Relaxed point defects in LaNb7O12 (P21/c)

Each is one defect in a periodic cell, named by the atoms that it adds and removes. Nearby atoms may have rearranged, and its site needn't be the most stable one. Unless it was free, the lattice is the bulk crystal's, which may come from another functional.

One La vacancy (La3Nb28O48, charge -3), loosely relaxed in r2SCAN:
79
Lattice="0 9.2258 0 -2.5684 0 10.017 10.7973 0 0.005" pbc="T T T"
O 4.585 2.345 0.187
Nb 4.364 5.856 0.32
Nb 9.093 3.435 0.371
O 9.04 7.056 0.473
O 7.566 2.107 0.788
Nb 7.524 5.693 0.921
Nb 1.361 3.448 1.192
O 1.148 6.981 1.221
O 5.801 4.587 1.406
O 5.993 9.169 1.428
Nb -0.388 8.174 1.61
O -0.444 2.431 1.842
Nb 4.031 3.453 1.837
O 4.087 6.951 1.965
O 8.7 9.166 2.127
O 8.731 4.573 2.171
Nb 2.475 5.751 2.326
O 2.499 2.259 2.362
Nb 7.08 1.136 2.68
O 6.937 6.709 2.823
O 0.748 9.194 2.864
O 0.862 4.569 2.971
O 5.565 2.521 3.125
Nb 5.451 8.153 3.099
O 9.939 7.034 3.179
Nb -0.865 3.576 3.397
O 3.731 4.617 3.602
O 3.716 9.206 3.635
O 8.365 2.408 3.828
Nb 8.141 8.057 3.847
Nb 1.983 1.075 4.069
O 1.95 6.704 4.22
La 6.021 4.78 4.45
O 0.465 2.465 4.558
Nb 0.422 8.041 4.637
Nb 5.143 1.239 4.662
O 4.982 6.89 4.801
O 9.501 4.628 5.01
O -1.287 9.222 5.022
O 3.256 2.351 5.188
Nb 3.086 7.985 5.326
Nb 7.796 1.184 5.416
La 2.19 4.466 5.508
O 7.753 6.771 5.477
O 6.271 2.535 5.78
Nb 6.246 8.156 5.926
Nb 0.086 1.17 6.185
O -0.096 6.813 6.228
O 4.516 0.024 6.38
O 4.497 4.607 6.416
Nb -1.674 5.66 6.641
O -1.727 2.175 6.846
Nb 2.766 1.111 6.855
O 2.687 6.703 6.869
O 7.352 4.701 7.07
O 7.432 0.059 7.17
O 1.299 2.514 7.203
Nb 1.19 8.119 7.396
Nb 5.776 3.482 7.675
O -0.524 4.615 7.846
O 5.64 7.116 7.797
O -0.474 0.033 7.894
O 4.241 2.126 8.136
Nb 4.166 5.72 8.163
O 8.658 6.807 8.186
Nb -2.107 1.032 8.443
O 2.586 9.135 8.488
O 2.432 4.599 8.611
O 7.042 2.232 8.783
Nb 6.847 5.792 8.842
Nb 0.693 3.478 9.129
O 0.7 6.966 9.097
O -0.944 2.249 9.527
La 4.701 9.111 9.493
Nb -0.843 5.79 9.634
Nb 3.85 3.391 9.701
O 3.697 6.94 9.819
O 8.209 4.634 10.019
O 8.09 9.223 9.994

One Nb vacancy (La4Nb27O48, charge +1), loosely relaxed in r2SCAN:
79
Lattice="0 9.2258 0 -2.5684 0 10.017 10.7973 0 0.005" pbc="T T T"
O 4.539 2.259 0.209
Nb 4.397 5.833 0.333
Nb 9.114 3.392 0.382
La 3.457 0.139 0.521
O 9.038 7.048 0.452
O 7.575 2.059 0.782
Nb 7.547 5.66 0.942
Nb 1.377 3.452 1.178
O 1.219 7.053 1.189
O 5.77 0.01 1.445
O 5.805 4.571 1.403
Nb 10.403 8.234 1.464
O -0.396 2.418 1.831
Nb 4.064 3.491 1.876
O 3.986 7.134 1.863
O 8.632 9.101 2.044
O 8.769 4.54 2.168
O 2.585 2.073 2.259
Nb 2.457 5.771 2.332
Nb 7.053 1.114 2.681
O 6.874 6.682 2.82
O 0.69 9.211 2.848
O 0.888 4.555 2.936
O 9.98 6.98 3.147
O 5.548 2.497 3.153
Nb 5.432 8.122 3.183
Nb -0.848 3.522 3.42
O 3.712 4.634 3.591
O 3.668 0.019 3.652
O 8.372 2.374 3.771
Nb 8.143 8 3.799
Nb 1.899 1.168 4.048
O 1.907 6.769 4.22
O 0.58 2.467 4.515
La 6.003 4.778 4.512
Nb 0.249 7.969 4.534
Nb 5.168 1.238 4.727
O 4.886 6.939 4.861
O -1.217 4.628 5.003
O -1.254 9.154 5.001
O 3.256 2.342 5.197
Nb 7.914 1.139 5.378
Nb 2.964 8.083 5.353
La 2.131 4.443 5.519
O 7.715 6.731 5.457
O 6.338 2.488 5.801
Nb 6.248 8.149 5.945
O -0.156 6.859 6.221
O 4.452 0.009 6.399
O 4.487 4.583 6.438
Nb 9.071 5.617 6.624
O -1.713 2.239 6.807
O 2.644 6.828 6.941
Nb 2.724 1.245 6.963
O 7.514 0.035 7.15
O 7.345 4.664 7.064
O 1.42 2.545 7.215
Nb 1.079 8.132 7.385
Nb 5.791 3.44 7.68
O -0.492 4.642 7.841
O 5.646 7.115 7.816
O -0.329 0.052 8.058
O 4.266 2.045 8.124
Nb -2.017 1.135 8.24
Nb 4.172 5.717 8.156
O 8.665 6.778 8.178
O 2.433 0 8.613
O 2.446 4.615 8.634
O 7.102 2.216 8.797
Nb 6.862 5.768 8.838
Nb 0.711 3.516 9.088
O 0.743 7.066 9.164
La 4.773 9.047 9.512
O -0.807 2.152 9.595
Nb -0.841 5.782 9.619
Nb 3.87 3.355 9.713
O 3.708 6.931 9.842
O 8.206 0.007 9.983
O -2.548 4.609 10.011

One Nb vacancy (La4Nb27O48, charge -1, atomic moments summing to 1.7 μB), loosely relaxed in r2SCAN:
79
Lattice="0 9.2258 0 -2.5684 0 10.017 10.7973 0 0.005" pbc="T T T"
O 4.53 2.261 0.197
Nb 4.395 5.83 0.34
Nb 9.117 3.393 0.381
La 3.441 0.132 0.507
O 9.032 7.031 0.454
O 7.576 2.058 0.779
Nb 7.554 5.64 0.943
Nb 1.37 3.463 1.177
O 1.219 7.063 1.174
O 5.774 0.007 1.437
O 5.804 4.563 1.406
Nb 10.397 8.218 1.502
O -0.404 2.416 1.837
Nb 4.046 3.493 1.865
O 3.976 7.128 1.868
O 8.609 9.109 2.034
O 2.571 2.088 2.226
O 8.771 4.53 2.164
Nb 2.447 5.765 2.339
Nb 7.044 1.126 2.679
O 6.88 6.673 2.813
O 0.754 9.222 2.771
O 0.858 4.583 2.909
O 9.968 7.041 3.148
O 5.525 2.498 3.153
Nb 5.429 8.117 3.172
Nb -0.825 3.485 3.454
O 3.682 0.012 3.636
O 3.704 4.621 3.593
O 8.336 2.395 3.776
Nb 8.13 8.025 3.799
Nb 1.914 1.11 4.049
O 1.901 6.74 4.226
O 0.572 2.5 4.488
La 6.008 4.759 4.506
Nb 0.345 8.094 4.536
Nb 5.144 1.235 4.727
O 4.923 6.902 4.845
O -1.198 4.647 5.012
O 9.5 9.163 4.959
O 3.224 2.307 5.206
Nb 3.005 8.038 5.35
Nb 7.893 1.135 5.384
O 7.723 6.742 5.45
La 2.112 4.407 5.535
O 6.321 2.499 5.796
Nb 6.236 8.152 5.939
O -0.174 6.961 6.233
O 4.463 0.018 6.406
O 4.491 4.572 6.435
Nb 9.094 5.682 6.604
O -1.712 2.174 6.826
O 2.657 6.764 6.922
Nb 2.69 1.183 6.963
O 7.497 0.025 7.147
O 7.36 4.682 7.055
O 1.457 2.605 7.216
Nb 1.153 8.137 7.366
Nb 5.801 3.438 7.688
O -0.479 4.677 7.826
O 5.64 7.113 7.819
O 4.266 2.047 8.136
O -0.331 0.028 8.232
Nb 4.179 5.7 8.162
O 8.656 6.789 8.186
Nb -1.99 1.061 8.266
O 2.45 4.62 8.649
O 2.472 9.195 8.637
O 7.111 2.233 8.796
Nb 6.857 5.758 8.837
Nb 0.705 3.529 9.083
O 0.748 7.072 9.186
La 4.811 9.047 9.522
O -0.832 2.183 9.593
Nb -0.831 5.791 9.615
Nb 3.873 3.35 9.7
O 3.716 6.926 9.845
O 8.08 0.001 9.965
O -2.55 4.622 10.002

One Nb vacancy (La4Nb27O48, charge -3), loosely relaxed in r2SCAN:
79
Lattice="0 9.2258 0 -2.5684 0 10.017 10.7973 0 0.005" pbc="T T T"
O 4.528 2.26 0.189
Nb 9.109 3.402 0.384
Nb 4.391 5.829 0.354
La 3.438 0.125 0.504
O 9.03 7.023 0.451
O 7.574 2.06 0.792
Nb 7.558 5.634 0.942
Nb 1.369 3.473 1.168
O 1.219 7.06 1.171
O 5.771 0.007 1.437
O 5.804 4.56 1.414
Nb 10.397 8.214 1.536
O -0.411 2.417 1.837
Nb 4.037 3.496 1.857
O 3.971 7.128 1.885
O 8.588 9.12 2.027
O 2.566 2.089 2.185
O 8.76 4.527 2.163
Nb 2.443 5.751 2.341
O 0.809 0.006 2.725
Nb 7.03 1.126 2.691
O 6.878 6.667 2.803
O 0.84 4.589 2.89
O 9.943 7.057 3.132
O 5.508 2.504 3.159
Nb 5.431 8.122 3.18
Nb -0.808 3.47 3.477
O 3.701 0.021 3.62
O 3.711 4.611 3.595
O 8.308 2.412 3.783
Nb 8.117 8.04 3.797
Nb 1.926 1.079 4.043
O 1.894 6.712 4.22
O 0.551 2.501 4.482
La 6.023 4.747 4.499
Nb 0.39 8.149 4.517
Nb 5.141 1.225 4.731
O 4.955 6.867 4.835
O 9.47 9.17 4.904
O -1.193 4.658 5.02
O 3.205 2.284 5.207
Nb 3.036 7.998 5.336
Nb 7.878 1.131 5.381
O 7.736 6.757 5.447
La 2.114 4.365 5.577
O 6.313 2.514 5.794
Nb 6.226 8.16 5.927
O -0.209 7.041 6.235
O 4.468 0.031 6.417
O 4.497 4.566 6.435
Nb -1.677 5.737 6.588
O -1.704 2.129 6.833
O 2.662 6.714 6.897
Nb 2.664 1.128 6.956
O 7.49 0.016 7.139
O 7.37 4.701 7.05
O 1.474 2.65 7.22
Nb 1.193 8.146 7.368
Nb 5.807 3.442 7.695
O -0.456 4.707 7.812
O 5.636 7.118 7.815
O 4.274 2.051 8.163
Nb 4.181 5.7 8.164
O 8.649 6.793 8.201
O -0.338 0.014 8.319
Nb -1.991 1.018 8.289
O 2.456 4.629 8.665
O 2.507 9.163 8.657
O 7.113 2.245 8.797
Nb 6.852 5.756 8.835
Nb 0.704 3.531 9.073
O 0.754 7.074 9.212
La 4.824 9.054 9.528
O -0.841 2.203 9.579
Nb -0.823 5.796 9.619
Nb 3.877 3.349 9.695
O 3.716 6.923 9.851
O 8.007 0.003 9.951
O -2.554 4.63 9.993

One Nb vacancy (La4Nb27O48, charge -5), loosely relaxed in r2SCAN:
79
Lattice="0 9.2258 0 -2.5684 0 10.017 10.7973 0 0.005" pbc="T T T"
O 10.795 4.603 0.006
O 4.516 2.266 0.183
O 0.404 9.195 0.23
La 2.758 0.233 0.283
Nb 4.362 5.87 0.33
Nb 9.088 3.383 0.353
O 9.069 7.089 0.422
O 7.492 2.136 0.839
Nb 7.563 5.693 0.924
Nb 1.376 3.444 1.158
O 1.174 6.937 1.271
O 5.802 4.633 1.421
O 5.915 9.214 1.422
Nb 10.363 8.226 1.553
O -0.425 2.417 1.845
Nb 4.054 3.489 1.829
O 3.999 7.049 1.922
O 8.668 9.194 2.056
O 2.564 2.108 2.22
O 8.753 4.585 2.187
Nb 2.455 5.718 2.335
Nb 7.057 1.145 2.712
O 6.965 6.74 2.781
O 0.766 9.163 2.908
O 0.885 4.513 2.971
O 5.547 2.529 3.147
Nb 5.463 8.134 3.109
O 9.973 7.086 3.208
Nb 9.911 3.517 3.436
O 3.722 4.583 3.595
O 3.702 9.202 3.598
O 8.315 2.451 3.801
Nb 8.148 8.089 3.844
Nb 1.974 1.066 4.113
O 1.948 6.673 4.23
La 6.006 4.737 4.502
O 0.49 2.467 4.567
Nb 5.139 1.212 4.679
Nb 0.45 8.07 4.661
O 4.966 6.831 4.761
O -1.199 4.67 4.995
O -1.272 9.222 5.017
O 3.251 2.361 5.189
Nb 3.102 7.976 5.31
O 7.76 6.738 5.445
La 2.155 4.446 5.528
Nb 7.813 1.167 5.562
O 6.26 2.542 5.792
Nb 6.258 8.152 5.916
Nb 0.041 1.168 6.282
O -0.082 6.816 6.267
O 4.476 4.569 6.42
O 4.513 9.215 6.401
O -1.625 2.26 6.549
Nb -1.691 5.679 6.602
Nb 2.782 1.097 6.842
O 2.744 6.675 6.859
O 7.331 0.053 7.11
O 7.355 4.668 7.054
O 1.323 2.554 7.201
Nb 1.234 8.099 7.342
Nb 5.795 3.423 7.723
O -0.507 4.67 7.847
O 5.667 7.078 7.781
O -0.214 0.139 7.992
O 4.175 2.136 8.16
Nb 4.202 5.709 8.156
O 8.651 6.783 8.184
O 2.556 9.177 8.549
O 2.444 4.654 8.608
Nb 6.856 5.744 8.828
O 6.805 2.131 8.872
Nb 0.686 3.548 9.106
O 0.65 7.138 9.239
La 4.742 9.194 9.47
O -0.76 2.251 9.593
Nb -0.853 5.782 9.646
Nb 3.831 3.408 9.714
O 3.726 6.949 9.816

One Nb vacancy (La4Nb27O48, charge -2, atomic moments summing to 0.9 μB), loosely relaxed in r2SCAN:
79
Lattice="0 9.2258 0 -2.5684 0 10.017 10.7973 0 0.005" pbc="T T T"
O 4.527 2.261 0.193
Nb 4.393 5.828 0.346
Nb 9.11 3.398 0.382
O 9.031 7.026 0.449
La 3.441 0.13 0.521
O 7.573 2.056 0.78
Nb 7.558 5.634 0.944
Nb 1.368 3.468 1.174
O 1.223 7.063 1.168
O 5.769 0.009 1.437
O 5.802 4.559 1.406
Nb 10.4 8.218 1.525
O -0.408 2.416 1.837
Nb 4.04 3.493 1.86
O 3.977 7.13 1.874
O 8.596 9.118 2.026
O 2.566 2.088 2.199
O 8.763 4.523 2.161
Nb 2.447 5.759 2.336
Nb 7.038 1.124 2.688
O 0.801 9.221 2.747
O 6.879 6.665 2.806
O 0.852 4.587 2.9
O 9.957 7.058 3.125
O 5.514 2.5 3.155
Nb 5.436 8.121 3.177
Nb -0.808 3.468 3.474
O 3.701 0.015 3.628
O 3.709 4.615 3.595
O 8.319 2.404 3.78
Nb 8.124 8.034 3.796
Nb 1.929 1.082 4.052
O 1.91 6.714 4.231
O 0.563 2.502 4.491
La 6.019 4.753 4.501
Nb 0.377 8.122 4.525
Nb 5.15 1.229 4.728
O 4.94 6.886 4.841
O 9.475 9.146 4.937
O -1.185 4.658 5.014
O 3.217 2.297 5.222
Nb 3.025 8.019 5.348
Nb 7.886 1.13 5.38
O 7.729 6.747 5.445
La 2.109 4.391 5.539
O 6.319 2.509 5.794
Nb 6.235 8.157 5.931
O -0.189 7 6.236
O 4.468 0.023 6.413
O 4.492 4.577 6.433
Nb -1.688 5.713 6.59
O -1.713 2.157 6.832
O 2.645 6.754 6.92
Nb 2.688 1.171 6.971
O 7.364 4.695 7.048
O 7.492 0.022 7.144
O 1.448 2.6 7.231
Nb 1.155 8.143 7.378
Nb 5.806 3.445 7.686
O -0.473 4.689 7.819
O 5.635 7.118 7.817
O 4.27 2.056 8.135
Nb 4.175 5.703 8.162
O 8.653 6.792 8.191
O -0.333 0.024 8.267
Nb -1.997 1.044 8.28
O 2.45 4.621 8.652
O 2.483 9.189 8.65
O 7.106 2.238 8.79
Nb 6.854 5.76 8.834
Nb 0.701 3.529 9.08
O 0.749 7.071 9.2
La 4.827 9.042 9.532
O -0.842 2.193 9.584
Nb -0.832 5.792 9.616
Nb 3.875 3.35 9.697
O 3.715 6.925 9.849
O 8.032 0.007 9.953
O -2.555 4.625 9.996

One Nb vacancy (La4Nb27O48, charge -4, atomic moments summing to 0.9 μB), loosely relaxed in r2SCAN:
79
Lattice="0 9.2258 0 -2.5684 0 10.017 10.7973 0 0.005" pbc="T T T"
O 4.515 2.26 0.191
O 0.411 9.205 0.228
La 2.788 0.249 0.26
Nb 9.087 3.379 0.347
Nb 4.371 5.87 0.335
O 9.066 7.092 0.412
O 7.497 2.124 0.846
Nb 7.561 5.691 0.918
Nb 1.373 3.44 1.159
O 1.184 6.948 1.275
O 5.807 4.628 1.427
O 5.906 9.213 1.439
Nb 10.375 8.222 1.518
O -0.427 2.419 1.838
Nb 4.063 3.481 1.841
O 4.006 7.054 1.926
O 8.675 9.184 2.05
O 2.566 2.105 2.221
O 8.749 4.584 2.182
Nb 2.459 5.721 2.345
Nb 7.073 1.13 2.718
O 6.97 6.738 2.791
O 0.749 9.164 2.914
O 0.888 4.515 2.974
Nb 5.467 8.133 3.124
O 5.564 2.512 3.168
O 9.958 7.082 3.206
Nb 9.913 3.537 3.418
O 3.726 4.583 3.602
O 3.704 9.209 3.611
O 8.338 2.43 3.805
Nb 8.171 8.073 3.822
Nb 1.962 1.077 4.105
O 1.941 6.681 4.233
La 6.009 4.741 4.503
O 0.485 2.472 4.563
Nb 5.14 1.205 4.696
Nb 0.432 8.054 4.653
O 4.968 6.836 4.774
O -1.23 4.689 4.972
O -1.289 9.206 5.06
O 3.254 2.344 5.191
Nb 3.098 7.975 5.309
La 2.154 4.445 5.525
O 7.771 6.777 5.453
Nb 7.858 1.217 5.59
O 6.279 2.542 5.796
Nb 6.237 8.151 5.923
Nb 0.042 1.166 6.269
O -0.09 6.811 6.262
O 4.467 4.571 6.415
O 4.507 9.216 6.416
O -1.629 2.343 6.522
Nb -1.693 5.663 6.608
Nb 2.771 1.1 6.85
O 2.74 6.674 6.858
O 7.34 4.676 7.041
O 7.399 0.023 7.067
O 1.315 2.541 7.206
Nb 1.224 8.076 7.346
Nb 5.778 3.428 7.717
O -0.499 4.673 7.846
O 5.658 7.085 7.76
O -0.234 0.126 7.969
O 4.167 2.131 8.166
Nb 4.197 5.708 8.154
O 8.648 6.778 8.182
O 2.45 4.649 8.615
O 2.52 9.176 8.556
Nb 6.856 5.743 8.821
O 6.799 2.128 8.858
Nb 0.693 3.546 9.104
O 0.653 7.14 9.248
La 4.713 9.185 9.483
O -0.751 2.253 9.593
Nb -0.856 5.785 9.645
Nb 3.827 3.399 9.724
O 3.725 6.947 9.816
O 8.223 4.603 10.018

One O vacancy (La4Nb28O47, charge +2), loosely relaxed in r2SCAN:
79
Lattice="0 9.2258 0 -2.5684 0 10.017 10.7973 0 0.005" pbc="T T T"
O 4.532 2.269 0.197
Nb 4.37 5.852 0.312
Nb 9.086 3.428 0.404
O 9.106 7.108 0.417
La 3.525 0.134 0.576
O 7.56 2.082 0.785
Nb 7.523 5.696 0.918
O 1.143 7.083 1.13
Nb 1.366 3.457 1.189
O 5.8 4.61 1.4
O 5.802 9.221 1.426
O -0.425 2.418 1.833
Nb 10.306 7.956 1.817
Nb 4.051 3.516 1.855
O 3.985 7.129 1.87
O 8.67 9.112 2.092
O 2.581 2.109 2.203
O 8.753 4.599 2.156
Nb 2.469 5.765 2.331
Nb 7.069 1.128 2.656
O 6.936 6.707 2.822
O 0.744 9.137 2.834
O 0.863 4.573 2.931
O 5.534 2.486 3.113
Nb 5.461 8.101 3.168
O 9.918 6.874 3.286
Nb 9.927 3.578 3.392
O 3.721 4.642 3.579
O 3.719 9.206 3.6
O 8.326 2.405 3.762
Nb 8.119 8.041 3.885
Nb 1.977 1.069 4.042
O 1.959 6.706 4.23
O 0.493 2.46 4.519
La 6.059 4.763 4.492
Nb 5.133 1.248 4.677
Nb 0.43 8.029 4.664
O 4.986 6.897 4.845
O 9.512 0.001 5.012
O -1.285 4.614 5.007
O 3.24 2.332 5.174
Nb 3.093 7.98 5.342
Nb 7.799 1.2 5.356
La 2.168 4.465 5.527
O 7.734 6.768 5.5
O 6.269 2.521 5.789
Nb 6.25 8.158 5.978
Nb 0.108 1.186 6.134
O -0.099 6.823 6.257
O 4.508 0.022 6.418
O 4.505 4.585 6.439
Nb 9.097 5.65 6.632
O -1.69 2.354 6.733
Nb 2.764 1.124 6.848
O 2.694 6.742 6.906
O 7.363 4.655 7.088
O 7.484 0.091 7.184
O 1.291 2.521 7.196
Nb 1.159 8.102 7.361
Nb 5.758 3.462 7.688
O 5.646 7.118 7.816
O -0.443 0.116 7.926
O -0.526 4.628 7.863
O 4.24 2.098 8.147
Nb -2.077 1.272 8.202
Nb 4.177 5.711 8.163
O 8.653 6.809 8.186
O 2.425 0.006 8.593
O 2.427 4.618 8.618
Nb 6.861 5.772 8.83
O 7.083 2.145 8.886
Nb 0.704 3.532 9.101
O 0.668 7.145 9.231
La 4.703 9.092 9.442
O -0.88 2.12 9.603
Nb -0.859 5.8 9.614
Nb 3.856 3.376 9.705
O 3.695 6.958 9.821
O 8.228 4.614 10.02

One interstitial La atom (La5Nb28O48, charge +3), loosely relaxed in r2SCAN:
81
Lattice="0 9.2258 0 -2.5684 0 10.017 10.7973 0 0.005" pbc="T T T"
O 4.54 2.262 0.169
Nb 9.085 3.396 0.244
Nb 4.38 5.851 0.305
La 3.475 0.155 0.534
O 9.047 7.056 0.55
O 7.549 2.091 0.784
Nb 7.467 5.695 0.896
Nb 1.4 3.398 1.028
O -0.276 2.183 1.132
O 1.091 6.954 1.327
O 5.793 4.562 1.426
Nb 10.423 8.283 1.388
O 5.735 9.181 1.405
Nb 4.027 3.466 1.828
O 3.99 7.06 1.888
O 8.709 0.036 2.134
O 8.774 4.443 2.115
O 2.541 2.072 2.164
Nb 2.509 5.733 2.343
Nb 6.869 1.133 2.663
O 7.008 6.693 2.827
O 0.674 0.027 2.863
O 0.841 4.409 2.867
O 5.305 2.375 3.15
La 9.936 2.062 3.179
O 9.899 7.129 3.235
Nb 5.457 8.02 3.157
Nb -0.8 5.26 3.285
O 3.683 4.564 3.573
O 3.706 9.075 3.577
O 7.849 2.553 3.844
Nb 8.085 8.149 3.862
Nb 2.098 1.037 4.133
O 1.823 6.629 4.244
La 6 4.594 4.426
Nb 5.034 1.128 4.73
O 0.739 2.486 4.719
Nb 0.429 8.122 4.674
O 4.999 6.818 4.825
O -1.242 4.657 4.945
O 9.512 0.2 4.951
O 3.308 2.296 5.276
Nb 3.059 7.883 5.335
Nb 7.664 1.222 5.407
O 7.832 6.82 5.456
La 2.185 4.37 5.62
O 6.099 2.46 5.828
Nb 6.25 8.085 5.96
Nb 0.158 1.2 6.242
O -0.192 6.89 6.203
O 4.476 4.626 6.42
O 4.497 9.109 6.455
Nb 9.038 5.744 6.743
O -1.71 2.268 6.753
Nb 2.81 1.029 6.902
O 2.624 6.674 6.902
O 7.329 4.71 7.053
O 7.455 0.031 7.174
O 1.387 2.471 7.283
Nb 1.139 8.06 7.367
Nb 5.712 3.493 7.637
O -0.492 4.693 7.835
O -0.434 0.079 7.941
O 5.64 7.146 7.856
O 4.235 2.091 8.141
Nb 4.154 5.742 8.148
O 8.635 6.864 8.233
Nb 8.666 1.146 8.261
O 2.437 4.637 8.6
O 2.428 9.162 8.616
O 7.02 2.22 8.675
Nb 6.828 5.798 8.846
Nb 0.731 3.548 9.048
O 0.644 7.162 9.275
O -0.765 2.172 9.449
La 4.713 9.109 9.448
Nb -0.851 5.811 9.644
Nb 3.837 3.366 9.683
O 3.689 6.959 9.83
O -2.505 9.153 9.891
O 8.217 4.645 9.995

One interstitial La atom (La5Nb28O48, charge +2, atomic moments summing to 0.9 μB), loosely relaxed in r2SCAN:
81
Lattice="0 9.2258 0 -2.5684 0 10.017 10.7973 0 0.005" pbc="T T T"
O 4.533 2.26 0.175
Nb 9.081 3.392 0.236
Nb 4.375 5.849 0.313
La 3.452 0.151 0.54
O 9.043 7.015 0.533
O 7.544 2.091 0.788
Nb 7.478 5.694 0.893
Nb 1.397 3.397 1.021
O -0.277 2.166 1.117
O 1.102 6.916 1.314
O 5.788 4.563 1.431
Nb 10.41 8.345 1.384
O 5.715 9.184 1.409
Nb 4.021 3.466 1.832
O 3.992 7.063 1.894
O 8.648 0.045 2.133
O 8.779 4.431 2.112
O 2.538 2.072 2.168
Nb 2.493 5.739 2.336
Nb 6.866 1.132 2.672
O 7.007 6.693 2.824
O 0.728 0.029 2.901
O 0.838 4.396 2.861
La 9.944 2.032 3.169
O 5.305 2.387 3.159
O 9.902 7.149 3.229
Nb 5.456 8.024 3.164
Nb -0.793 5.277 3.258
O 3.678 4.565 3.58
O 3.71 9.079 3.591
O 7.859 2.561 3.849
Nb 8.079 8.155 3.858
Nb 2.095 1.035 4.144
O 1.825 6.627 4.25
La 5.992 4.59 4.418
Nb 5.039 1.129 4.736
O 0.734 2.495 4.722
Nb 0.44 8.13 4.676
O 5.002 6.814 4.828
O -1.225 4.681 4.926
O 9.513 0.202 4.952
O 3.315 2.302 5.285
Nb 3.06 7.889 5.343
Nb 7.666 1.226 5.405
O 7.839 6.823 5.452
La 2.179 4.37 5.614
O 6.103 2.467 5.83
Nb 6.253 8.088 5.955
Nb 0.166 1.202 6.243
O -0.193 6.897 6.207
O 4.47 4.625 6.42
O 4.502 9.111 6.459
O -1.705 2.269 6.75
Nb 9.039 5.741 6.743
Nb 2.813 1.029 6.907
O 2.624 6.672 6.906
O 7.33 4.708 7.044
O 7.462 0.032 7.165
O 1.393 2.474 7.287
Nb 1.143 8.066 7.363
Nb 5.709 3.497 7.64
O -0.494 4.693 7.832
O 5.635 7.143 7.848
O -0.429 0.084 7.934
O 4.237 2.089 8.145
Nb 4.153 5.739 8.154
O 8.631 6.859 8.229
Nb 8.666 1.143 8.263
O 2.435 4.638 8.602
O 2.428 9.163 8.623
O 7.017 2.216 8.665
Nb 6.819 5.8 8.856
Nb 0.729 3.553 9.051
O 0.647 7.164 9.273
O -0.761 2.172 9.442
La 4.707 9.086 9.482
Nb 3.835 3.364 9.686
Nb -0.859 5.823 9.662
O 3.674 6.954 9.831
O -2.444 9.137 9.85
O 8.218 4.621 9.977

One interstitial Nb atom (La4Nb29O48, charge +1), loosely relaxed in r2SCAN:
81
Lattice="0 9.2258 0 -2.5684 0 10.017 10.7973 0 0.005" pbc="T T T"
O 10.757 4.626 0.049
O 10.789 9.204 0.026
O 4.495 2.282 0.154
Nb 4.359 5.866 0.27
Nb 9.031 3.443 0.357
O 8.989 7.037 0.417
La 3.432 0.145 0.522
O 7.492 2.129 0.775
Nb 7.455 5.725 0.865
Nb 1.372 3.447 1.162
O 1.202 6.966 1.227
O 5.743 0.059 1.405
O 5.76 4.612 1.361
Nb 10.332 8.099 1.622
Nb 4.047 3.509 1.829
O 8.534 9.132 1.826
O 10.308 2.495 1.884
O 4.019 7.129 1.853
O 8.569 4.568 2.139
O 2.572 2.123 2.217
Nb 2.506 5.781 2.32
Nb 7.028 1.162 2.643
O 0.925 9.101 2.714
O 6.919 6.721 2.793
O 0.964 4.522 3.002
O 5.528 2.527 3.111
Nb 5.484 8.147 3.127
Nb 9.894 1.008 3.232
O 9.946 6.704 3.17
Nb 9.912 4.054 3.405
O 3.722 0.011 3.598
O 3.764 4.639 3.568
O 8.402 2.454 3.783
Nb 8.265 7.989 3.779
Nb 1.959 1.074 4.063
O 1.961 6.677 4.227
La 6.032 4.796 4.444
O 0.28 2.391 4.453
Nb 0.376 7.957 4.585
Nb 5.131 1.262 4.666
O 4.971 6.921 4.793
O 9.474 4.632 5.08
O 3.217 2.36 5.164
O 9.457 9.15 5.225
Nb 3.069 8.012 5.299
Nb 7.78 1.214 5.428
O 7.751 6.783 5.442
La 2.242 4.521 5.556
O 6.266 2.541 5.787
Nb 6.238 8.174 5.911
Nb 0.072 1.187 6.219
O -0.096 6.796 6.232
O 4.5 0.026 6.387
O 4.512 4.618 6.403
Nb 9.042 5.768 6.724
Nb 2.758 1.128 6.836
O -1.745 2.167 6.872
O 2.692 6.736 6.857
O 7.354 4.704 7.081
O 7.401 0.059 7.187
O 1.269 2.541 7.18
Nb 1.175 8.095 7.335
Nb 5.767 3.486 7.664
O 5.641 7.125 7.767
O -0.584 4.663 7.86
O -0.413 0.09 7.979
O 4.233 2.125 8.11
Nb 4.161 5.749 8.124
O 8.624 6.896 8.23
Nb 8.613 1.007 8.447
O 2.424 0.009 8.57
O 2.4 4.637 8.559
O 7.018 2.21 8.818
Nb 6.827 5.796 8.845
Nb 0.658 3.546 9.063
O 0.644 7.148 9.212
La 4.755 9.11 9.46
O -0.847 2.173 9.572
Nb 3.809 3.39 9.649
Nb -0.884 5.815 9.65
O 3.653 6.995 9.767
